Relaxed point defects in Hf3N2 (R-3m)

Each is one defect in a periodic cell, named by the atoms that it adds and removes. Nearby atoms may have rearranged, and its site needn't be the most stable one. Unless it was free, the lattice is the bulk crystal's, which may come from another functional.

One interstitial H atom (HHf21N14), relaxed in r2SCAN with the lattice free:
36
Lattice="-8.0286 -2.7812 0 14.4515 -2.7812 0 24.0858 -4.6353 7.7783" pbc="T T T"
Hf -4.814 -2.781 0
Hf 1.61 -2.781 0
Hf 0.003 -0.001 0
N -0.007 -3.705 1.271
N 3.216 -3.726 1.279
N 6.435 -3.701 1.271
N 9.653 -3.698 1.279
N 12.833 -3.701 1.279
N 16.061 -3.708 1.275
N 4.823 -0.938 1.271
Hf 11.243 -4.687 2.607
Hf 1.566 -4.609 2.607
Hf 4.866 -4.611 2.607
Hf 8.04 -4.638 2.631
Hf 14.453 -4.628 2.631
Hf 17.661 -4.641 2.63
Hf 20.878 -4.635 2.627
H 11.244 -2.781 3.241
Hf 9.636 -5.564 5.148
Hf 12.85 -5.565 5.14
Hf 16.06 -5.56 5.148
Hf 19.274 -5.56 5.14
Hf 22.481 -5.562 5.14
Hf 28.909 -5.563 5.148
Hf 25.695 -5.563 5.191
N 25.693 -9.267 6.497
N 14.46 -6.489 6.497
N 17.668 -6.496 6.503
N 20.876 -6.493 6.497
N 24.094 -6.485 6.503
N 27.295 -6.488 6.503
N 30.512 -6.49 6.497
Hf 22.491 -7.416 7.772
Hf 28.903 -7.411 7.772
Hf 32.115 -7.423 7.772
Hf 35.33 -7.417 7.752
